Relaxed point defects in ScGe2 (Cmcm)

Each is one defect in a periodic cell, named by the atoms that it adds and removes. Nearby atoms may have rearranged, and its site needn't be the most stable one. Unless it was free, the lattice is the bulk crystal's, which may come from another functional.

Ca in place of one Sc atom (CaGe36Sc17), relaxed in r2SCAN:
54
Lattice="-5.7929 -7.5494 0 0 -15.0988 0 0 0 11.359" pbc="T T T"
Ca -5.787 -21.096 0.949
Ge -3.8 -18.857 0.948
Ge -1.951 -15.972 0.948
Ge -5.788 -15.902 0.948
Sc -3.862 -13.531 0.948
Ge -5.789 -11.329 0.948
Ge -1.984 -11.308 0.948
Ge -3.832 -8.428 0.948
Sc -1.922 -5.981 0.948
Sc -3.879 -16.64 2.849
Ge -5.788 -14.23 2.845
Ge -3.855 -11.285 2.849
Ge -1.929 -3.734 2.847
Ge -5.789 -18.781 2.903
Ge -1.979 -14.322 2.877
Sc -5.789 -9.085 2.856
Sc -1.904 -9.09 2.851
Ge -3.804 -6.775 2.877
Sc -5.788 -21.111 4.732
Ge -3.856 -18.91 4.732
Ge -5.788 -15.914 4.739
Sc -3.867 -13.531 4.749
Ge -1.928 -11.359 4.732
Ge -5.789 -11.333 4.748
Sc -1.916 -5.983 4.748
Ge -1.943 -15.975 4.753
Ge -3.84 -8.425 4.755
Ge -5.787 -18.842 6.627
Sc -3.877 -16.653 6.628
Ge -1.937 -14.266 6.628
Ge -5.788 -14.239 6.628
Ge -3.862 -11.289 6.628
Sc -5.788 -9.092 6.628
Sc -1.907 -9.103 6.628
Ge -3.847 -6.713 6.627
Ge -1.923 -3.739 6.628
Sc -5.788 -21.111 8.523
Ge -3.856 -18.91 8.523
Ge -1.943 -15.974 8.503
Ge -5.788 -15.916 8.517
Sc -3.867 -13.532 8.507
Ge -1.928 -11.359 8.523
Ge -5.789 -11.333 8.507
Ge -3.84 -8.422 8.502
Sc -1.916 -5.983 8.507
Ge -5.789 -18.782 10.352
Sc -3.879 -16.64 10.407
Ge -1.98 -14.321 10.379
Ge -5.788 -14.231 10.411
Ge -3.854 -11.285 10.406
Sc -5.789 -9.085 10.399
Sc -1.904 -9.091 10.405
Ge -3.804 -6.773 10.379
Ge -1.929 -3.734 10.408

Ca in place of one Ge atom (CaGe35Sc18), relaxed in r2SCAN:
54
Lattice="-5.7929 -7.5494 0 0 -15.0988 0 0 0 11.359" pbc="T T T"
Ge -3.849 -18.882 0.947
Ge -1.831 -16.063 0.947
Sc -3.693 -13.69 0.947
Sc 0 -13.515 0.947
Ge -1.944 -11.332 0.947
Ge -3.962 -8.513 0.947
Ge 0 -8.427 0.947
Sc -2.1 -6.141 0.947
Ca 0 -3.809 0.947
Sc -3.868 -16.627 2.84
Ge -1.88 -14.311 2.85
Sc -1.925 -9.077 2.84
Ge -3.913 -6.761 2.85
Ge 0 -6.657 2.769
Ge -3.739 -11.305 2.931
Ge 0 -11.281 2.868
Ge -2.054 -3.755 2.931
Sc 0 -1.473 3.022
Ge -3.866 -18.887 4.738
Sc -3.864 -13.547 4.724
Ge -1.926 -11.337 4.738
Ge 0 -8.346 4.718
Sc -1.929 -5.997 4.724
Ge 0 -3.795 4.689
Ge -1.963 -15.933 4.777
Sc 0 -13.521 4.774
Ge -3.83 -8.384 4.777
Sc -3.898 -16.643 6.626
Ge -1.951 -14.215 6.626
Ge -3.822 -11.299 6.626
Ge 0 -11.274 6.626
Sc -1.895 -9.094 6.626
Ge -3.842 -6.666 6.626
Ge 0 -6.687 6.626
Ge -1.971 -3.749 6.626
Sc 0 -1.565 6.626
Ge -3.866 -18.887 8.514
Ge -1.963 -15.933 8.475
Sc -3.864 -13.547 8.528
Sc 0 -13.521 8.478
Ge -1.926 -11.337 8.514
Ge -3.83 -8.384 8.475
Ge 0 -8.346 8.534
Sc -1.929 -5.997 8.528
Ge 0 -3.795 8.563
Sc 0 -1.473 10.231
Ge -3.739 -11.305 10.321
Ge -2.054 -3.755 10.321
Sc -3.868 -16.627 10.412
Ge -1.88 -14.311 10.403
Ge 0 -11.281 10.384
Sc -1.925 -9.077 10.412
Ge -3.913 -6.761 10.403
Ge 0 -6.657 10.483
